Relaxed crystal structures

Y4FeGa12 (Im-3m), relaxed in r2SCAN:
{"group": "Im-3m", "cell": {"a": 8.554}, "sites": [["Y", "8c", 0.25, 0.25, 0.25], ["Fe", "2a", 0, 0, 0], ["Ga", "12d", 0.25, 0, 0.5], ["Ga", "12e", 0.2898, 0, 0]]}

Sc4Pt7Ga6 (Im-3m), relaxed in PBEsol:
{"group": "Im-3m", "cell": {"a": 8.189}, "sites": [["Sc", "8c", 0.25, 0.25, 0.25], ["Pt", "2a", 0, 0, 0], ["Pt", "12d", 0.25, 0, 0.5], ["Ga", "12e", 0.3098, 0, 0]]}

Sc4Pt7Ga6 (R3m), relaxed in r2SCAN:
{"group": "R3m", "cell": {"a": 4.313, "c": 54.415}, "sites": [["Sc", "3a", 0, 0, 0.3586], ["Sc", "3a", 0, 0, 0.4182], ["Sc", "3a", 0, 0, 0.4771], ["Sc", "3a", 0, 0, 0.8868], ["Pt", "3a", 0, 0, 0.6718], ["Pt", "3a", 0, 0, 0.7246], ["Pt", "3a", 0, 0, 0.7798], ["Pt", "3a", 0, 0, 0.8338], ["Pt", "3a", 0, 0, 0.5284], ["Pt", "3a", 0, 0, 0.5798], ["Pt", "3a", 0, 0, 0.9425], ["Ga", "3a", 0, 0, 0.0558], ["Ga", "3a", 0, 0, 0.1142], ["Ga", "3a", 0, 0, 0.1813], ["Ga", "3a", 0, 0, 0.257], ["Ga", "3a", 0, 0, 0.6268], ["Ga", "3a", 0, 0, 0.9887]]}

Sc4Pt7Ga6 (R-3m), relaxed in r2SCAN:
{"group": "R-3m", "cell": {"a": 4.528, "c": 50.777}, "sites": [["Sc", "6c", 0, 0, 0.0496], ["Sc", "6c", 0, 0, 0.145], ["Pt", "6c", 0, 0, 0.6995], ["Pt", "6c", 0, 0, 0.4], ["Pt", "6c", 0, 0, 0.7993], ["Pt", "3b", 0, 0, 0.5], ["Ga", "6c", 0, 0, 0.3487], ["Ga", "6c", 0, 0, 0.7503], ["Ga", "6c", 0, 0, 0.4484]]}
